Relaxed structures from a DFT study of an adatom of Au on free-standing monolayer 2H-MoS2

They can include metastable forms and reference structures, such as a clean host or a free molecule. Learned potentials proposed many of the starting structures, and made any amorphous part.

A slab (AuMo36S72, charge +2, net moment 1 μB), relaxed in r2SCAN+rVV10:
109
Lattice="19.0338 0 0 -9.5169 16.4837 0 0 0 19" pbc="T T F"
S -0.001 1.832 6.901
S 3.177 1.833 6.871
S 6.344 1.833 6.865
S 9.518 1.833 6.863
S 12.69 1.833 6.868
S 15.856 1.833 6.873
S -1.591 4.582 6.873
S 1.59 4.582 6.872
S 4.757 4.578 6.869
S 7.93 4.579 6.863
S 11.105 4.579 6.864
S 14.277 4.577 6.872
S -3.174 7.323 6.868
S 0 7.32 6.87
S 3.173 7.324 6.866
S 6.345 7.324 6.862
S 9.517 7.325 6.861
S 12.689 7.323 6.864
S -4.76 10.071 6.863
S -1.587 10.069 6.864
S 1.587 10.069 6.864
S 4.76 10.072 6.862
S 7.932 10.073 6.861
S 11.102 10.073 6.862
S -6.347 12.819 6.865
S -3.176 12.82 6.863
S 0 12.82 6.863
S 3.176 12.821 6.864
S 6.346 12.82 6.865
S 9.517 12.822 6.868
S -7.93 15.562 6.87
S -4.763 15.57 6.868
S -1.588 15.57 6.863
S 1.589 15.57 6.864
S 4.763 15.571 6.87
S 7.929 15.562 6.871
Mo 3.171 0 8.428
Mo 6.344 0.001 8.419
Mo 9.517 0.002 8.417
Mo 12.69 0.001 8.422
Mo 15.863 0 8.43
Mo 4.764 2.747 8.427
Mo 7.932 2.749 8.418
Mo 11.102 2.749 8.419
Mo 14.27 2.747 8.43
Mo 1.613 2.762 8.435
Mo 17.421 2.762 8.437
Mo -3.175 5.499 8.43
Mo 0 5.492 8.43
Mo 3.175 5.499 8.427
Mo 6.347 5.495 8.419
Mo 9.517 5.495 8.416
Mo 12.687 5.495 8.421
Mo -1.588 8.24 8.421
Mo 1.588 8.24 8.421
Mo 4.761 8.241 8.417
Mo 7.932 8.241 8.415
Mo 11.102 8.241 8.416
Mo 14.273 8.241 8.419
Mo -3.174 10.987 8.416
Mo 0 10.987 8.416
Mo 3.174 10.987 8.416
Mo 6.346 10.986 8.417
Mo 9.517 10.986 8.418
Mo 12.688 10.986 8.417
Mo -7.928 13.731 8.426
Mo -4.761 13.735 8.419
Mo -1.588 13.737 8.415
Mo 1.587 13.737 8.416
Mo 4.76 13.735 8.42
Mo 7.928 13.731 8.427
Mo 9.517 16.452 8.434
S 0.001 1.83 9.92
S 3.188 1.831 9.986
S 6.353 1.83 9.976
S 9.516 1.832 9.971
S 12.68 1.83 9.979
S 15.846 1.831 9.988
S -1.594 4.592 9.988
S 1.595 4.591 9.987
S 4.766 4.582 9.979
S 7.933 4.58 9.972
S 11.1 4.58 9.973
S 14.268 4.583 9.982
S -3.177 7.334 9.978
S 0 7.329 9.978
S 3.177 7.333 9.976
S 6.347 7.327 9.971
S 9.517 7.326 9.969
S 12.686 7.327 9.973
S -4.76 10.073 9.971
S -1.587 10.074 9.971
S 1.587 10.074 9.97
S 4.76 10.072 9.97
S 7.931 10.07 9.97
S 11.103 10.07 9.971
S -6.34 12.813 9.975
S -3.172 12.82 9.969
S 0 12.82 9.967
S 3.172 12.819 9.97
S 6.34 12.812 9.976
S 9.517 12.812 9.978
S -7.923 15.553 9.985
S -4.756 15.565 9.976
S -1.586 15.567 9.97
S 1.585 15.567 9.971
S 4.755 15.565 9.978
S 7.924 15.553 9.987
Au 0.007 1.826 12.139

A slab (AuMo36S72, charge +1), relaxed in r2SCAN+rVV10:
109
Lattice="19.0338 0 0 -9.5169 16.4837 0 0 0 19" pbc="T T F"
S -0.006 1.84 6.878
S 3.178 1.841 6.877
S 6.348 1.833 6.88
S 9.518 1.833 6.876
S 12.689 1.833 6.876
S 15.859 1.833 6.881
S -1.589 4.581 6.878
S 1.586 4.579 6.88
S 4.761 4.581 6.878
S 7.933 4.579 6.876
S 11.103 4.578 6.875
S 14.274 4.578 6.876
S -3.173 7.325 6.876
S -0.001 7.325 6.876
S 3.173 7.326 6.875
S 6.346 7.325 6.875
S 9.518 7.324 6.876
S 12.688 7.324 6.876
S -4.757 10.069 6.878
S -1.586 10.072 6.875
S 1.586 10.073 6.875
S 4.759 10.073 6.876
S 7.93 10.069 6.878
S 11.103 10.07 6.88
S -6.339 12.81 6.876
S -3.171 12.82 6.879
S 0.001 12.821 6.875
S 3.172 12.821 6.876
S 6.344 12.82 6.88
S 9.512 12.81 6.877
S -7.931 15.567 6.895
S -4.747 15.568 6.876
S -1.582 15.569 6.878
S 1.587 15.569 6.876
S 4.755 15.569 6.879
S 7.92 15.568 6.878
Mo 3.2 0.015 8.435
Mo 6.353 -0.001 8.437
Mo 9.52 0.002 8.433
Mo 12.687 0.002 8.433
Mo 15.854 -0.001 8.439
Mo 19.006 0.015 8.437
Mo 1.586 2.748 8.437
Mo 7.934 2.749 8.434
Mo 11.103 2.748 8.433
Mo 14.272 2.749 8.435
Mo -1.589 2.754 8.438
Mo 4.762 2.754 8.437
Mo -0.002 5.496 8.434
Mo 3.174 5.496 8.434
Mo 6.348 5.495 8.433
Mo 9.518 5.494 8.432
Mo 12.688 5.494 8.433
Mo 15.859 5.495 8.433
Mo -1.587 8.241 8.432
Mo 1.586 8.241 8.431
Mo 4.759 8.241 8.432
Mo 7.931 8.238 8.433
Mo 11.103 8.238 8.434
Mo 14.275 8.238 8.433
Mo -6.34 10.982 8.437
Mo -3.172 10.987 8.433
Mo 0 10.989 8.431
Mo 3.172 10.989 8.432
Mo 6.344 10.987 8.434
Mo 9.513 10.982 8.437
Mo -4.757 13.735 8.436
Mo -1.584 13.737 8.433
Mo 1.586 13.737 8.432
Mo 4.756 13.737 8.434
Mo 7.93 13.735 8.437
Mo 11.103 13.704 8.435
S -7.929 15.567 9.904
S -0.007 1.843 9.992
S 3.181 1.843 9.991
S 6.352 1.835 9.991
S 9.52 1.833 9.99
S 12.686 1.833 9.99
S 15.855 1.835 9.992
S -1.59 4.587 9.991
S 1.586 4.583 9.99
S 4.762 4.587 9.991
S 7.933 4.58 9.99
S 11.103 4.579 9.989
S 14.273 4.58 9.99
S -3.172 7.326 9.989
S 0 7.328 9.989
S 3.172 7.328 9.989
S 6.345 7.326 9.989
S 9.517 7.323 9.99
S 12.689 7.323 9.99
S -4.753 10.065 9.991
S -1.584 10.072 9.989
S 1.586 10.073 9.987
S 4.757 10.072 9.989
S 7.926 10.065 9.991
S 11.103 10.065 9.991
S -6.338 12.807 9.991
S -3.168 12.818 9.99
S 0.002 12.819 9.989
S 3.17 12.819 9.989
S 6.341 12.818 9.991
S 9.511 12.807 9.992
S -4.744 15.568 9.991
S -1.577 15.567 9.99
S 1.586 15.568 9.989
S 4.749 15.567 9.991
S 7.916 15.568 9.993
Au -7.908 15.558 12.125

A slab (AuMo36S72, charge +1), relaxed in r2SCAN+rVV10:
109
Lattice="19.0338 0 0 -9.5169 16.4837 0 0 0 19" pbc="T T F"
S 0.009 1.845 7.026
S 3.175 1.838 7.022
S 6.346 1.833 7.015
S 9.516 1.832 7.013
S 12.686 1.833 7.016
S 15.853 1.836 7.016
S -1.587 4.584 7.018
S 1.592 4.581 7.023
S 4.761 4.58 7.018
S 7.931 4.579 7.013
S 11.101 4.579 7.013
S 14.272 4.581 7.016
S -3.173 7.328 7.015
S 0.001 7.325 7.018
S 3.175 7.327 7.017
S 6.346 7.325 7.015
S 9.516 7.325 7.014
S 12.688 7.326 7.013
S -4.76 10.073 7.014
S -1.586 10.073 7.014
S 1.587 10.073 7.016
S 4.759 10.071 7.017
S 7.931 10.071 7.019
S 11.102 10.071 7.016
S -6.346 12.819 7.016
S -3.172 12.821 7.013
S 0 12.82 7.014
S 3.174 12.82 7.018
S 6.346 12.814 7.025
S 9.512 12.814 7.023
S -7.923 15.562 7.01
S -4.758 15.569 7.016
S -1.587 15.569 7.014
S 1.584 15.568 7.015
S 4.753 15.565 7.019
S 7.924 15.553 7.026
Mo 3.173 -0.001 8.574
Mo 6.346 0.001 8.571
Mo 9.515 0.001 8.57
Mo 12.685 -0.001 8.574
Mo 15.851 0.004 8.575
Mo 4.765 2.749 8.576
Mo 7.932 2.748 8.57
Mo 11.1 2.749 8.571
Mo 1.604 2.759 8.589
Mo 14.266 2.752 8.576
Mo 17.439 2.754 8.575
Mo -3.174 5.498 8.573
Mo 0 5.496 8.577
Mo 3.178 5.5 8.576
Mo 6.347 5.495 8.572
Mo 9.517 5.494 8.57
Mo 12.686 5.497 8.571
Mo -4.76 8.242 8.57
Mo -1.587 8.243 8.571
Mo 1.588 8.242 8.573
Mo 4.76 8.241 8.572
Mo 7.932 8.239 8.573
Mo 11.102 8.24 8.571
Mo -3.173 10.989 8.57
Mo 0 10.989 8.571
Mo 3.173 10.987 8.573
Mo 6.343 10.982 8.577
Mo 9.519 10.982 8.577
Mo 12.689 10.987 8.571
Mo -7.929 13.735 8.574
Mo -4.758 13.736 8.57
Mo -1.587 13.737 8.57
Mo 1.585 13.736 8.572
Mo 4.757 13.735 8.578
Mo 7.929 13.715 8.59
Mo -9.508 16.479 8.556
S -0.011 1.832 10.114
S 3.189 1.829 10.132
S 6.352 1.831 10.128
S 9.515 1.832 10.127
S 12.679 1.832 10.128
S 15.854 1.836 10.123
S -1.591 4.589 10.131
S 1.594 4.596 10.134
S 4.766 4.582 10.131
S 7.933 4.579 10.127
S 11.1 4.58 10.127
S 14.269 4.587 10.128
S -3.175 7.331 10.127
S 0 7.331 10.129
S 3.175 7.331 10.13
S 6.347 7.324 10.129
S 9.518 7.323 10.128
S 12.688 7.327 10.127
S -4.758 10.073 10.126
S -1.587 10.075 10.126
S 1.585 10.074 10.128
S 4.755 10.068 10.131
S 7.931 10.065 10.132
S 11.107 10.067 10.129
S -6.341 12.817 10.127
S -3.172 12.82 10.126
S -0.002 12.82 10.127
S 3.168 12.818 10.13
S 6.333 12.805 10.135
S 9.527 12.807 10.133
S -7.928 15.566 10.124
S -4.754 15.566 10.127
S -1.586 15.568 10.126
S 1.58 15.567 10.128
S 4.748 15.568 10.131
S 7.925 15.579 10.114
Au 18.01 0.585 11.99

A slab (AuMo36S72, charge +1), relaxed in r2SCAN+rVV10:
109
Lattice="19.0338 0 0 -9.5169 16.4837 0 0 0 19" pbc="T T F"
S 0.001 1.843 7.09
S 3.181 1.833 7.085
S 6.349 1.832 7.084
S 9.518 1.831 7.082
S 12.687 1.833 7.084
S 15.855 1.835 7.085
S -1.59 4.582 7.085
S 1.591 4.582 7.084
S 4.763 4.58 7.082
S 7.933 4.578 7.081
S 11.102 4.579 7.081
S 14.272 4.581 7.083
S -3.174 7.329 7.083
S 0 7.328 7.084
S 3.174 7.329 7.082
S 6.347 7.325 7.081
S 9.517 7.324 7.082
S 12.688 7.326 7.083
S -4.758 10.072 7.086
S -1.586 10.075 7.087
S 1.585 10.075 7.086
S 4.757 10.072 7.084
S 7.931 10.069 7.085
S 11.103 10.069 7.087
S -6.343 12.815 7.09
S -3.172 12.82 7.089
S 0 12.82 7.088
S 3.172 12.821 7.087
S 6.343 12.816 7.088
S 9.517 12.811 7.089
S -7.92 15.559 7.093
S -4.754 15.567 7.089
S -1.584 15.566 7.086
S 1.585 15.567 7.085
S 4.755 15.569 7.087
S 7.921 15.561 7.091
Mo 0 -0.001 8.619
Mo 3.186 0.004 8.649
Mo 6.351 0 8.642
Mo 9.518 0.001 8.641
Mo 12.685 0.001 8.641
Mo 15.85 0.004 8.648
Mo 4.765 2.75 8.642
Mo 7.934 2.748 8.639
Mo 11.101 2.749 8.639
Mo 1.599 2.757 8.645
Mo 14.27 2.751 8.642
Mo 17.438 2.757 8.646
Mo -3.176 5.499 8.64
Mo 0.001 5.496 8.64
Mo 3.177 5.499 8.638
Mo 6.348 5.495 8.638
Mo 9.517 5.494 8.638
Mo 12.686 5.495 8.639
Mo -1.587 8.242 8.641
Mo 1.587 8.242 8.64
Mo 4.76 8.24 8.639
Mo 7.931 8.238 8.64
Mo 11.102 8.238 8.641
Mo 14.274 8.241 8.64
Mo -3.173 10.988 8.644
Mo 0 10.989 8.644
Mo 3.172 10.988 8.642
Mo 6.343 10.983 8.642
Mo 9.516 10.981 8.646
Mo 12.691 10.983 8.644
Mo -4.757 13.735 8.646
Mo -1.585 13.736 8.644
Mo 1.586 13.737 8.643
Mo 4.757 13.735 8.643
Mo 7.928 13.723 8.649
Mo 11.106 13.721 8.65
S 3.184 1.838 10.195
S 6.353 1.833 10.197
S 9.518 1.833 10.196
S 12.682 1.833 10.197
S 15.852 1.839 10.195
S 0.002 1.86 10.188
S -1.592 4.594 10.196
S 1.594 4.594 10.196
S 4.764 4.585 10.195
S 7.933 4.579 10.195
S 11.101 4.579 10.195
S 14.271 4.584 10.196
S -3.174 7.328 10.197
S 0.001 7.328 10.196
S 3.175 7.328 10.195
S 6.346 7.324 10.195
S 9.516 7.322 10.196
S 12.688 7.324 10.197
S -4.757 10.068 10.199
S -1.586 10.072 10.2
S 1.587 10.072 10.199
S 4.757 10.068 10.197
S 7.927 10.064 10.198
S 11.105 10.064 10.199
S -6.336 12.807 10.202
S -3.17 12.819 10.201
S 0.001 12.82 10.2
S 3.171 12.819 10.199
S 6.335 12.807 10.2
S 9.516 12.808 10.198
S -7.907 15.554 10.191
S -4.742 15.567 10.201
S -1.581 15.569 10.199
S 1.583 15.569 10.198
S 4.744 15.567 10.199
S 7.908 15.555 10.191
Au 0.019 0.009 11.919

A slab (AuMo36S72, net moment 1 μB), relaxed in r2SCAN+rVV10:
109
Lattice="19.0338 0 0 -9.5169 16.4837 0 0 0 19" pbc="T T F"
S -0.004 1.834 6.81
S 3.173 1.835 6.809
S 6.345 1.832 6.812
S 9.516 1.831 6.813
S 12.687 1.831 6.813
S 15.858 1.832 6.813
S -1.588 4.58 6.814
S 1.584 4.578 6.814
S 4.757 4.58 6.812
S 7.93 4.579 6.813
S 11.102 4.579 6.813
S 14.274 4.579 6.814
S -3.173 7.326 6.814
S -0.001 7.326 6.814
S 3.171 7.326 6.814
S 6.343 7.326 6.813
S 9.515 7.326 6.813
S 12.688 7.326 6.814
S -4.759 10.072 6.813
S -1.588 10.073 6.815
S 1.585 10.073 6.815
S 4.757 10.073 6.814
S 7.929 10.072 6.813
S 11.102 10.072 6.813
S -6.344 12.817 6.809
S -3.174 12.82 6.814
S -0.001 12.82 6.814
S 3.171 12.82 6.814
S 6.343 12.821 6.814
S 9.514 12.817 6.81
S -7.933 15.568 6.806
S -4.756 15.567 6.809
S -1.586 15.567 6.812
S 1.585 15.567 6.813
S 4.755 15.568 6.813
S 7.925 15.568 6.81
Mo 3.176 0.002 8.361
Mo 6.345 0 8.367
Mo 9.516 0 8.369
Mo 12.687 0 8.369
Mo 15.858 0 8.369
Mo 19.027 0.003 8.362
Mo 1.585 2.745 8.368
Mo 4.758 2.749 8.367
Mo 7.93 2.748 8.368
Mo 11.102 2.747 8.369
Mo 14.273 2.748 8.37
Mo 17.445 2.749 8.369
Mo -3.174 5.495 8.37
Mo -0.002 5.494 8.37
Mo 3.171 5.494 8.369
Mo 6.343 5.495 8.369
Mo 9.515 5.494 8.369
Mo 12.688 5.494 8.37
Mo -4.76 8.241 8.37
Mo -1.588 8.242 8.371
Mo 1.585 8.242 8.37
Mo 4.757 8.242 8.37
Mo 7.929 8.241 8.369
Mo 11.102 8.241 8.369
Mo -3.174 10.989 8.37
Mo -0.001 10.989 8.37
Mo 3.171 10.989 8.37
Mo 6.344 10.989 8.37
Mo 9.515 10.987 8.368
Mo 12.689 10.987 8.368
Mo -4.761 13.737 8.368
Mo -1.588 13.737 8.369
Mo 1.585 13.736 8.37
Mo 4.757 13.737 8.37
Mo 7.931 13.737 8.369
Mo 11.102 13.731 8.362
S -0.003 1.832 9.925
S 3.173 1.832 9.925
S 6.344 1.832 9.923
S 9.515 1.832 9.925
S 12.687 1.832 9.925
S 15.859 1.832 9.925
S -1.588 4.579 9.926
S 1.585 4.577 9.925
S 4.758 4.579 9.924
S 7.929 4.578 9.924
S 11.101 4.579 9.925
S 14.273 4.579 9.926
S -3.174 7.326 9.926
S -0.001 7.326 9.926
S 3.171 7.325 9.925
S 6.343 7.326 9.925
S 9.515 7.325 9.925
S 12.687 7.326 9.926
S -4.76 10.073 9.926
S -1.588 10.074 9.926
S 1.585 10.073 9.926
S 4.757 10.073 9.926
S 7.929 10.072 9.925
S 11.102 10.072 9.925
S -6.347 12.819 9.925
S -3.175 12.822 9.925
S -0.002 12.821 9.926
S 3.171 12.821 9.926
S 6.345 12.821 9.925
S 9.516 12.819 9.925
S -7.93 15.567 9.893
S -4.758 15.57 9.925
S -1.587 15.568 9.925
S 1.584 15.568 9.925
S 4.756 15.568 9.926
S 7.927 15.569 9.926
Au -7.819 15.518 12.194

A slab (AuMo36S72, net moment 1 μB), relaxed in r2SCAN+rVV10:
109
Lattice="19.0338 0 0 -9.5169 16.4837 0 0 0 19" pbc="T T F"
S 0.001 1.845 6.816
S 3.174 1.847 6.815
S 6.346 1.846 6.815
S 9.518 1.845 6.816
S 12.69 1.846 6.815
S 15.862 1.847 6.815
S -1.585 4.593 6.816
S 1.587 4.593 6.816
S 4.759 4.593 6.816
S 7.931 4.592 6.815
S 11.104 4.592 6.815
S 14.276 4.593 6.816
S -3.171 7.34 6.816
S 0.001 7.34 6.817
S 3.173 7.34 6.816
S 6.344 7.339 6.815
S 9.518 7.338 6.815
S 12.691 7.339 6.815
S -4.758 10.088 6.816
S -1.585 10.087 6.816
S 1.587 10.087 6.816
S 4.76 10.088 6.816
S 7.93 10.084 6.812
S 11.105 10.084 6.812
S -6.34 12.835 6.812
S -3.17 12.834 6.815
S 0.001 12.834 6.816
S 3.172 12.834 6.815
S 6.342 12.835 6.812
S 9.518 12.835 6.809
S -7.928 15.586 6.811
S -4.756 15.583 6.815
S -1.585 15.582 6.815
S 1.586 15.582 6.815
S 4.758 15.583 6.815
S 7.93 15.586 6.811
Mo 0.001 0.013 8.371
Mo 3.175 0.016 8.369
Mo 6.346 0.014 8.371
Mo 9.518 0.014 8.371
Mo 12.689 0.014 8.371
Mo 15.861 0.016 8.369
Mo -1.586 2.761 8.372
Mo 1.587 2.761 8.372
Mo 4.76 2.762 8.371
Mo 7.932 2.761 8.371
Mo 11.104 2.761 8.371
Mo 14.276 2.762 8.371
Mo -3.171 5.509 8.372
Mo 0.001 5.509 8.372
Mo 3.173 5.509 8.372
Mo 6.345 5.508 8.372
Mo 9.518 5.507 8.371
Mo 12.69 5.508 8.372
Mo -4.758 8.256 8.372
Mo -1.585 8.256 8.372
Mo 1.587 8.256 8.372
Mo 4.76 8.256 8.372
Mo 7.931 8.253 8.371
Mo 11.105 8.253 8.371
Mo -6.345 11.004 8.371
Mo -3.172 11.004 8.372
Mo 0.001 11.003 8.372
Mo 3.173 11.004 8.372
Mo 6.347 11.004 8.371
Mo 9.518 10.997 8.364
Mo -7.925 13.754 8.364
Mo -4.756 13.751 8.37
Mo -1.585 13.751 8.372
Mo 1.587 13.751 8.372
Mo 4.758 13.751 8.37
Mo 7.927 13.754 8.364
S 0.001 1.844 9.927
S 3.174 1.846 9.927
S 6.346 1.845 9.927
S 9.518 1.845 9.927
S 12.69 1.845 9.927
S 15.862 1.846 9.927
S -1.585 4.592 9.928
S 1.587 4.592 9.928
S 4.759 4.593 9.928
S 7.932 4.592 9.927
S 11.104 4.592 9.927
S 14.276 4.593 9.928
S -3.172 7.34 9.928
S 0.001 7.34 9.928
S 3.173 7.34 9.928
S 6.345 7.339 9.928
S 9.518 7.339 9.927
S 12.69 7.339 9.928
S -4.759 10.088 9.927
S -1.586 10.088 9.928
S 1.587 10.088 9.928
S 4.761 10.088 9.927
S 7.931 10.085 9.928
S 11.104 10.085 9.928
S -6.343 12.836 9.928
S -3.171 12.835 9.927
S 0.001 12.835 9.928
S 3.173 12.835 9.927
S 6.344 12.836 9.928
S 9.518 12.839 9.896
S -7.928 15.583 9.927
S -4.757 15.583 9.926
S -1.585 15.582 9.927
S 1.587 15.582 9.927
S 4.759 15.583 9.926
S 7.929 15.583 9.927
Au 9.523 13.044 12.191

A slab (AuMo36S72, charge +1), relaxed in HSE06:
109
Lattice="18.902 0 0 -9.451 16.3696 0 0 0 19" pbc="T T F"
S 11.026 4.547 6.849
S -3.151 7.274 6.85
S 0 7.274 6.85
S 3.151 7.274 6.85
S 6.302 7.275 6.85
S -1.576 10.003 6.85
S 1.576 10.003 6.849
S 4.727 10.003 6.85
S 0 12.732 6.85
S 3.151 12.733 6.85
S 1.576 15.461 6.85
S -0.005 1.824 6.861
S 3.156 1.824 6.861
S 6.302 1.819 6.858
S 9.452 1.82 6.85
S 12.601 1.82 6.85
S 15.751 1.819 6.858
S -1.577 4.548 6.854
S 1.576 4.545 6.857
S 4.728 4.548 6.854
S 7.877 4.547 6.85
S 14.175 4.547 6.85
S 9.452 7.274 6.85
S 12.601 7.274 6.85
S -4.725 10.001 6.854
S 7.876 10.001 6.854
S 11.027 10.002 6.858
S -6.298 12.725 6.861
S -3.152 12.733 6.856
S 6.303 12.733 6.857
S 9.45 12.725 6.861
S -7.875 15.46 6.889
S -4.718 15.462 6.861
S -1.572 15.461 6.854
S 4.724 15.461 6.854
S 7.869 15.462 6.861
Mo 3.177 0.014 8.417
Mo 6.309 -0.001 8.408
Mo 9.454 0.001 8.399
Mo 12.599 0.002 8.399
Mo 15.744 0 8.408
Mo 18.877 0.014 8.417
Mo -1.579 2.735 8.408
Mo 1.576 2.729 8.41
Mo 4.73 2.735 8.408
Mo 7.879 2.73 8.401
Mo 11.027 2.729 8.398
Mo 14.174 2.73 8.401
Mo -3.153 5.458 8.4
Mo -0.001 5.458 8.401
Mo 3.152 5.458 8.402
Mo 6.304 5.458 8.4
Mo 9.452 5.456 8.398
Mo 12.601 5.456 8.398
Mo -4.725 8.181 8.399
Mo -1.575 8.184 8.398
Mo 1.576 8.184 8.397
Mo 4.726 8.184 8.398
Mo 7.876 8.182 8.4
Mo 11.027 8.181 8.401
Mo -6.296 10.906 8.408
Mo -3.149 10.911 8.401
Mo 0 10.913 8.397
Mo 3.151 10.913 8.397
Mo 6.3 10.911 8.401
Mo 9.447 10.906 8.408
Mo -4.724 13.64 8.409
Mo -1.572 13.642 8.401
Mo 1.576 13.642 8.398
Mo 4.724 13.642 8.401
Mo 7.875 13.641 8.41
Mo 11.027 13.611 8.417
S 9.455 1.82 9.948
S 12.598 1.82 9.948
S 7.879 4.549 9.948
S 11.027 4.547 9.947
S 14.174 4.549 9.948
S -3.15 7.275 9.947
S 0 7.278 9.947
S 3.151 7.278 9.947
S 6.301 7.275 9.947
S 9.451 7.271 9.948
S 12.602 7.271 9.948
S -1.572 10.002 9.947
S 1.576 10.003 9.945
S 4.723 10.002 9.947
S 0.003 12.73 9.947
S 3.148 12.73 9.947
S -7.875 15.46 9.899
S 1.576 15.46 9.947
S -0.009 1.836 9.958
S 3.16 1.835 9.958
S 6.31 1.824 9.953
S 15.743 1.824 9.953
S -1.579 4.557 9.951
S 1.576 4.555 9.952
S 4.731 4.557 9.951
S -4.718 9.994 9.951
S 7.87 9.994 9.951
S 11.027 9.993 9.953
S -6.29 12.715 9.958
S -3.143 12.728 9.951
S 6.294 12.728 9.951
S 9.441 12.715 9.958
S -4.705 15.46 9.957
S -1.563 15.459 9.951
S 4.715 15.459 9.951
S 7.856 15.46 9.958
Au -7.871 15.461 12.151

A slab (AuMo36S72, charge +1), relaxed in HSE06:
109
Lattice="18.902 0 0 -9.451 16.3696 0 0 0 19" pbc="T T F"
S 0.011 1.832 7.003
S 3.151 1.828 6.999
S 6.302 1.822 6.99
S 9.45 1.82 6.987
S 12.599 1.821 6.991
S 15.743 1.824 6.992
S 1.582 4.546 7.002
S 4.727 4.549 6.995
S 7.875 4.548 6.989
S 11.024 4.548 6.988
S 14.173 4.548 6.991
S -1.575 4.552 6.993
S -3.151 7.276 6.988
S 0.003 7.273 6.992
S 3.153 7.275 6.994
S 6.302 7.275 6.992
S 9.449 7.275 6.989
S 12.599 7.275 6.987
S -4.726 10.003 6.985
S -1.574 10.002 6.986
S 1.578 10.002 6.99
S 4.727 10.001 6.994
S 7.875 10.002 6.995
S 11.024 10.001 6.99
S -6.301 12.729 6.987
S -3.15 12.732 6.984
S 0.002 12.731 6.986
S 3.153 12.731 6.992
S 6.305 12.727 7.002
S 9.444 12.726 6.998
S 7.87 15.444 7.002
S -7.867 15.455 6.983
S -4.724 15.462 6.987
S -1.575 15.461 6.985
S 1.574 15.46 6.988
S 4.722 15.457 6.993
Mo 3.153 -0.001 8.539
Mo 6.303 0.001 8.535
Mo 9.45 0.001 8.535
Mo 12.598 -0.001 8.539
Mo 15.743 0.004 8.541
Mo 4.732 2.729 8.544
Mo 7.877 2.729 8.537
Mo 11.023 2.729 8.537
Mo 14.168 2.733 8.544
Mo 17.318 2.735 8.541
Mo -3.152 5.46 8.539
Mo 0.001 5.457 8.545
Mo 3.155 5.461 8.547
Mo 6.303 5.457 8.541
Mo 9.451 5.456 8.538
Mo 12.598 5.459 8.537
Mo -4.727 8.185 8.535
Mo -1.575 8.185 8.536
Mo 1.577 8.185 8.54
Mo 4.727 8.184 8.542
Mo 7.877 8.183 8.541
Mo 11.026 8.183 8.537
Mo -6.3 10.911 8.535
Mo -3.15 10.913 8.533
Mo 0.001 10.913 8.535
Mo 3.151 10.912 8.54
Mo 6.3 10.907 8.547
Mo 9.453 10.907 8.544
Mo -7.873 13.639 8.538
Mo -4.724 13.64 8.533
Mo -1.575 13.641 8.533
Mo 1.575 13.641 8.536
Mo 4.725 13.64 8.545
Mo -9.443 16.364 8.524
Mo 1.591 2.738 8.561
Mo 7.876 13.624 8.561
S -0.016 1.811 10.077
S 3.169 1.814 10.093
S 6.309 1.816 10.087
S 9.45 1.818 10.085
S 12.591 1.819 10.087
S 15.745 1.823 10.083
S 4.733 4.549 10.093
S 7.879 4.546 10.087
S 11.024 4.548 10.086
S -1.581 4.557 10.089
S 1.582 4.564 10.097
S 14.171 4.556 10.087
S -3.153 7.281 10.085
S -0.001 7.28 10.088
S 3.153 7.281 10.092
S 6.303 7.274 10.09
S 9.453 7.273 10.087
S 12.601 7.277 10.085
S -4.724 10.004 10.082
S -1.576 10.005 10.083
S 1.573 10.005 10.087
S 4.722 9.999 10.092
S 7.877 9.996 10.093
S 11.032 9.998 10.087
S -6.295 12.728 10.083
S -3.149 12.731 10.081
S -0.002 12.732 10.083
S 3.145 12.73 10.088
S 6.29 12.718 10.096
S 9.464 12.718 10.093
S -7.87 15.456 10.08
S -4.72 15.457 10.083
S -1.574 15.459 10.082
S 1.57 15.459 10.085
S 4.715 15.46 10.089
S 7.875 15.477 10.079
Au 17.873 0.615 12.017
